Relaxed structures: Pm-3m MgAg(111) on Fm-3m Cu(111)

4 cells of MgAg(111) on 13 of Cu(111), with [01-1] along [3-41]; the film is strained by −2.1% and −2.1% in the plane and +1.3% along its normal. The learned potential PET-MAD placed the film on the substrate, for up to three pairs of terminations. DFT then relaxed up to 6 Å on each side of the interface, with the rest of the substrate held and the rest of the film rigid, and the same atoms of each slab alone.

The interface (28 Ag, 78 Cu and 28 Mg atoms), relaxed in r2SCAN+rVV10:
134
Lattice="-2.5239 8.7432 0 -6.3098 -6.5574 0 0 0 38.4" pbc="T T F"
Cu -6.309 -3.648 7.036
Cu -3.785 -3.648 7.036
Cu -7.571 -1.462 7.036
Cu -5.047 -1.462 7.036
Cu -2.523 -1.462 7.036
Cu -6.309 0.724 7.036
Cu -3.785 0.724 7.036
Cu -1.261 0.724 7.036
Cu -7.571 2.909 7.036
Cu -5.047 2.909 7.036
Cu -2.523 2.909 7.036
Cu -3.785 5.095 7.036
Cu -2.523 7.281 7.036
Cu -6.31 -5.106 9.063
Cu -5.048 -2.92 9.063
Cu -6.31 -0.734 9.063
Cu -3.786 -0.734 9.063
Cu -1.262 -0.734 9.063
Cu -7.572 1.452 9.063
Cu -5.048 1.452 9.063
Cu -2.524 1.452 9.063
Cu -6.31 3.638 9.063
Cu -3.786 3.638 9.063
Cu -1.262 3.638 9.063
Cu -5.048 5.823 9.063
Cu -2.524 5.823 9.063
Cu -5.043 -4.369 11.096
Cu -6.305 -2.184 11.096
Cu -3.781 -2.184 11.096
Cu -7.567 0.002 11.096
Cu -5.043 0.002 11.096
Cu -2.519 0.002 11.096
Cu -8.829 2.188 11.096
Cu -6.305 2.188 11.096
Cu -3.781 2.188 11.096
Cu -1.257 2.188 11.096
Cu -5.043 4.374 11.096
Cu -2.519 4.374 11.096
Cu -3.781 6.559 11.096
Cu -6.322 -3.634 13.146
Cu -3.785 -3.631 13.137
Cu -5.051 -1.444 13.145
Cu -6.316 0.738 13.145
Cu -3.789 0.74 13.144
Cu -1.261 0.734 13.146
Cu -7.575 2.935 13.144
Cu -2.534 2.931 13.136
Cu -2.53 7.293 13.138
Cu -7.572 -1.444 13.155
Cu -2.533 -1.443 13.155
Cu -5.049 2.922 13.16
Cu -3.793 5.111 13.159
Cu -6.319 -5.071 15.202
Cu -5.066 -2.903 15.161
Cu -6.296 -0.692 15.201
Cu -3.819 -0.679 15.206
Cu -1.264 -0.721 15.194
Cu -7.59 1.5 15.161
Cu -5.063 1.454 15.208
Cu -2.517 1.483 15.161
Cu -6.308 3.688 15.197
Cu -3.801 3.675 15.211
Cu -1.294 3.67 15.198
Cu -5.053 5.859 15.207
Cu -2.532 5.851 15.206
Cu -6.302 -2.159 17.184
Cu -3.837 -2.154 17.154
Cu -2.512 0.031 17.186
Cu -7.54 0.092 17.157
Cu -6.3 2.226 17.19
Cu -3.736 2.175 17.156
Cu -6.304 -6.539 17.253
Cu -5.024 -4.333 17.256
Cu -1.263 2.231 17.259
Cu -5.039 4.434 17.314
Cu -2.534 4.393 17.307
Cu -3.752 6.579 17.297
Cu -5.043 0.033 17.768
Ag -2.785 -1.464 19.319
Ag -7.404 -1.168 19.319
Ag -4.868 2.695 19.321
Ag -6.297 -5.081 19.41
Mg -5.208 -2.621 19.608
Mg -2.664 1.162 19.613
Mg -7.21 1.503 19.629
Mg -3.752 5.113 19.844
Ag -5.028 0.011 20.799
Ag -1.745 3.309 21.052
Ag -6.325 4.281 21.071
Ag -3.209 7.751 21.065
Mg -3.164 -1.851 21.987
Mg -7.572 -0.685 21.989
Mg -4.351 2.542 21.985
Mg -6.288 -5.101 22.073
Ag -5.663 -2.548 22.825
Ag -2.51 0.719 22.828
Ag -6.916 1.817 22.824
Ag -3.773 5.094 22.891
Mg -5.031 -0.006 23.814
Mg -1.876 3.272 23.878
Mg -6.294 4.363 23.885
Mg -3.138 7.643 23.882
Ag -6.294 -5.107 24.822
Ag -3.139 -1.828 24.822
Ag -7.556 -0.735 24.822
Ag -4.401 2.543 24.822
Mg -5.663 -2.557 25.783
Mg -2.508 0.722 25.783
Mg -6.925 1.815 25.783
Mg -3.77 5.094 25.783
Ag -5.033 -0.007 26.726
Ag -1.878 3.271 26.726
Ag -6.295 4.364 26.726
Ag -3.14 7.643 26.726
Mg -6.293 -5.106 27.656
Mg -3.138 -1.827 27.656
Mg -7.555 -0.734 27.656
Mg -4.4 2.544 27.656
Ag -5.664 -2.557 28.624
Ag -2.509 0.722 28.624
Ag -6.926 1.814 28.624
Ag -3.771 5.093 28.624
Mg -5.031 -0.009 29.613
Mg -1.876 3.27 29.613
Mg -6.293 4.363 29.613
Mg -3.138 7.642 29.613
Ag -6.293 -5.106 30.47
Ag -3.138 -1.827 30.47
Ag -7.555 -0.734 30.47
Ag -4.4 2.544 30.47
Mg -5.664 -2.558 31.478
Mg -2.509 0.721 31.478
Mg -6.926 1.814 31.478
Mg -3.771 5.092 31.478

The strained slab of Pm-3m MgAg(111) alone (28 Ag and 28 Mg atoms), relaxed in r2SCAN+rVV10:
56
Lattice="-2.5239 8.7432 0 -6.3098 -6.5574 0 0 0 25.6" pbc="T T F"
Ag -6.284 -5.097 6.719
Ag -3.13 -1.822 6.718
Ag -7.548 -0.729 6.719
Ag -4.39 2.551 6.719
Mg -5.652 -2.542 7.403
Mg -2.496 0.732 7.4
Mg -6.915 1.826 7.397
Mg -3.761 5.106 7.403
Ag -5.016 0.029 8.235
Ag -1.862 3.304 8.227
Ag -6.28 4.396 8.229
Ag -3.122 7.677 8.237
Mg -6.286 -5.102 9.409
Mg -3.132 -1.826 9.408
Mg -7.548 -0.733 9.408
Mg -4.392 2.549 9.408
Ag -5.659 -2.569 10.307
Ag -2.505 0.708 10.304
Ag -6.921 1.802 10.302
Ag -3.766 5.082 10.307
Mg -5.026 -0.011 11.199
Mg -1.871 3.267 11.198
Mg -6.288 4.36 11.199
Mg -3.133 7.64 11.2
Ag -6.287 -5.107 12.207
Ag -3.132 -1.828 12.207
Ag -7.549 -0.735 12.207
Ag -4.394 2.543 12.207
Mg -5.656 -2.557 13.168
Mg -2.501 0.722 13.168
Mg -6.918 1.815 13.168
Mg -3.763 5.093 13.168
Ag -5.026 -0.008 14.111
Ag -1.871 3.271 14.111
Ag -6.288 4.364 14.111
Ag -3.133 7.643 14.111
Mg -6.286 -5.106 15.042
Mg -3.131 -1.827 15.042
Mg -7.548 -0.734 15.042
Mg -4.393 2.544 15.042
Ag -5.657 -2.557 16.01
Ag -2.502 0.721 16.01
Ag -6.919 1.814 16.01
Ag -3.764 5.093 16.01
Mg -5.024 -0.009 16.999
Mg -1.869 3.27 16.999
Mg -6.286 4.363 16.999
Mg -3.132 7.641 16.999
Ag -6.286 -5.106 17.856
Ag -3.131 -1.827 17.856
Ag -7.548 -0.735 17.856
Ag -4.393 2.544 17.856
Mg -5.657 -2.558 18.863
Mg -2.502 0.721 18.863
Mg -6.919 1.814 18.863
Mg -3.764 5.092 18.863

The interface (28 Ag, 78 Cu and 28 Mg atoms), relaxed in r2SCAN+rVV10:
134
Lattice="-2.5239 8.7432 0 -6.3098 -6.5574 0 0 0 38.4" pbc="T T F"
Cu -6.309 -3.648 7.154
Cu -3.785 -3.648 7.154
Cu -7.571 -1.462 7.154
Cu -5.047 -1.462 7.154
Cu -2.523 -1.462 7.154
Cu -6.309 0.724 7.154
Cu -3.785 0.724 7.154
Cu -1.261 0.724 7.154
Cu -7.571 2.909 7.154
Cu -5.047 2.909 7.154
Cu -2.523 2.909 7.154
Cu -3.785 5.095 7.154
Cu -2.523 7.281 7.154
Cu -6.31 -5.106 9.181
Cu -5.048 -2.92 9.181
Cu -6.31 -0.734 9.181
Cu -3.786 -0.734 9.181
Cu -1.262 -0.734 9.181
Cu -7.572 1.452 9.181
Cu -5.048 1.452 9.181
Cu -2.524 1.452 9.181
Cu -6.31 3.638 9.181
Cu -3.786 3.638 9.181
Cu -1.262 3.638 9.181
Cu -5.048 5.823 9.181
Cu -2.524 5.823 9.181
Cu -5.043 -4.369 11.214
Cu -6.305 -2.184 11.214
Cu -3.781 -2.184 11.214
Cu -7.567 0.002 11.214
Cu -5.043 0.002 11.214
Cu -2.519 0.002 11.214
Cu -8.829 2.188 11.214
Cu -6.305 2.188 11.214
Cu -3.781 2.188 11.214
Cu -1.257 2.188 11.214
Cu -5.043 4.374 11.214
Cu -2.519 4.374 11.214
Cu -3.781 6.559 11.214
Cu -6.316 -3.618 13.246
Cu -6.299 0.734 13.246
Cu -3.788 -3.639 13.277
Cu -2.54 -1.453 13.253
Cu -7.587 -1.443 13.274
Cu -5.053 -1.445 13.276
Cu -3.786 0.749 13.268
Cu -1.262 0.738 13.271
Cu -7.578 2.929 13.27
Cu -5.066 2.928 13.262
Cu -2.524 2.919 13.267
Cu -3.786 5.122 13.263
Cu -2.531 7.304 13.264
Cu -6.313 -5.001 15.286
Cu -5.052 -2.897 15.314
Cu -6.338 -0.698 15.314
Cu -3.793 -0.673 15.301
Cu -1.335 -0.727 15.291
Cu -7.528 1.451 15.271
Cu -5.057 1.504 15.317
Cu -2.498 1.462 15.345
Cu -3.803 3.675 15.252
Cu -1.281 3.665 15.317
Cu -5.05 5.847 15.33
Cu -2.534 5.913 15.336
Cu -6.355 3.663 15.357
Cu -6.304 -6.526 17.057
Cu -2.577 4.439 17.248
Cu -6.284 -2.153 17.312
Cu -3.797 -2.097 17.283
Cu -5.07 0.032 17.298
Cu -3.723 2.263 17.276
Cu -5.046 4.349 17.32
Cu -6.327 2.208 17.474
Cu -1.23 2.235 17.507
Cu -3.799 6.62 17.507
Cu -5.035 -4.346 17.602
Cu -7.597 0.044 17.586
Cu -2.522 0.065 17.626
Mg -3.099 -3.136 19.416
Mg -0.102 0.145 19.377
Mg -4.545 1.303 19.41
Mg -1.392 4.45 19.412
Ag -5.111 -1.34 19.665
Ag -2.021 1.912 20.117
Ag -6.422 3.117 20.069
Ag -3.159 6.339 20.193
Mg -5.754 -3.806 21.048
Mg -2.655 -0.607 21.063
Mg -6.955 0.49 21.057
Mg -3.871 3.782 21.164
Ag -0.079 0.143 22.095
Ag -3.222 -3.147 22.154
Ag -4.476 1.256 22.155
Ag -1.368 4.527 22.15
Mg -5.127 -1.311 22.915
Mg -1.952 1.966 23.007
Mg -6.398 3.056 22.991
Mg -3.23 6.36 23.031
Ag -5.749 -3.845 23.938
Ag -6.997 0.506 23.947
Ag -2.618 -0.579 23.95
Ag -3.862 3.79 23.999
Mg -3.224 -3.112 24.941
Mg -0.069 0.166 24.941
Mg -4.486 1.259 24.941
Mg -1.331 4.538 24.941
Ag -5.117 -1.291 25.902
Ag -1.962 1.988 25.902
Ag -6.379 3.081 25.902
Ag -3.224 6.359 25.902
Mg -5.747 -3.842 26.878
Mg -2.592 -0.563 26.878
Mg -7.009 0.53 26.878
Mg -3.854 3.809 26.878
Ag -3.223 -3.112 27.786
Ag -0.069 0.167 27.786
Ag -4.485 1.26 27.786
Ag -1.331 4.538 27.786
Mg -5.116 -1.291 28.694
Mg -1.961 1.988 28.694
Mg -6.378 3.081 28.694
Mg -3.223 6.359 28.694
Ag -5.748 -3.84 29.835
Ag -2.593 -0.561 29.835
Ag -7.01 0.532 29.835
Ag -3.855 3.81 29.835
Mg -3.224 -3.112 30.661
Mg -0.069 0.166 30.661
Mg -4.486 1.259 30.661
Mg -1.331 4.538 30.661
Ag -5.116 -1.291 31.363
Ag -1.961 1.987 31.363
Ag -6.378 3.08 31.363
Ag -3.223 6.359 31.363

The strained slab of Pm-3m MgAg(111) alone (28 Ag and 28 Mg atoms), relaxed in r2SCAN+rVV10:
56
Lattice="-2.5239 8.7432 0 -6.3098 -6.5574 0 0 0 25.6" pbc="T T F"
Mg -3.241 -3.136 6.736
Mg -0.087 0.143 6.736
Mg -4.503 1.236 6.736
Mg -1.349 4.514 6.736
Ag -5.139 -1.335 7.71
Ag -1.985 1.944 7.71
Ag -6.401 3.037 7.71
Ag -3.247 6.316 7.71
Mg -5.769 -3.879 8.544
Mg -2.614 -0.6 8.544
Mg -7.031 0.493 8.544
Mg -3.876 3.772 8.544
Ag -3.243 -3.139 9.599
Ag -0.088 0.139 9.599
Ag -4.505 1.233 9.599
Ag -1.35 4.511 9.599
Mg -5.138 -1.326 10.526
Mg -1.982 1.953 10.526
Mg -6.4 3.046 10.526
Mg -3.245 6.324 10.526
Ag -5.77 -3.88 11.438
Ag -2.615 -0.601 11.438
Ag -7.032 0.492 11.437
Ag -3.877 3.77 11.438
Mg -3.241 -3.131 12.441
Mg -0.086 0.148 12.441
Mg -4.503 1.241 12.441
Mg -1.348 4.52 12.441
Ag -5.134 -1.309 13.402
Ag -1.979 1.969 13.402
Ag -6.396 3.062 13.402
Ag -3.241 6.341 13.402
Mg -5.764 -3.86 14.378
Mg -2.609 -0.581 14.378
Mg -7.026 0.512 14.378
Mg -3.871 3.79 14.378
Ag -3.241 -3.13 15.287
Ag -0.086 0.148 15.287
Ag -4.503 1.241 15.287
Ag -1.348 4.52 15.287
Mg -5.133 -1.309 16.194
Mg -1.979 1.97 16.194
Mg -6.395 3.062 16.194
Mg -3.241 6.341 16.194
Ag -5.766 -3.858 17.335
Ag -2.611 -0.579 17.335
Ag -7.027 0.513 17.335
Ag -3.873 3.792 17.335
Mg -3.241 -3.131 18.162
Mg -0.086 0.148 18.162
Mg -4.503 1.241 18.162
Mg -1.348 4.52 18.162
Ag -5.133 -1.31 18.863
Ag -1.978 1.969 18.863
Ag -6.395 3.062 18.863
Ag -3.24 6.34 18.863
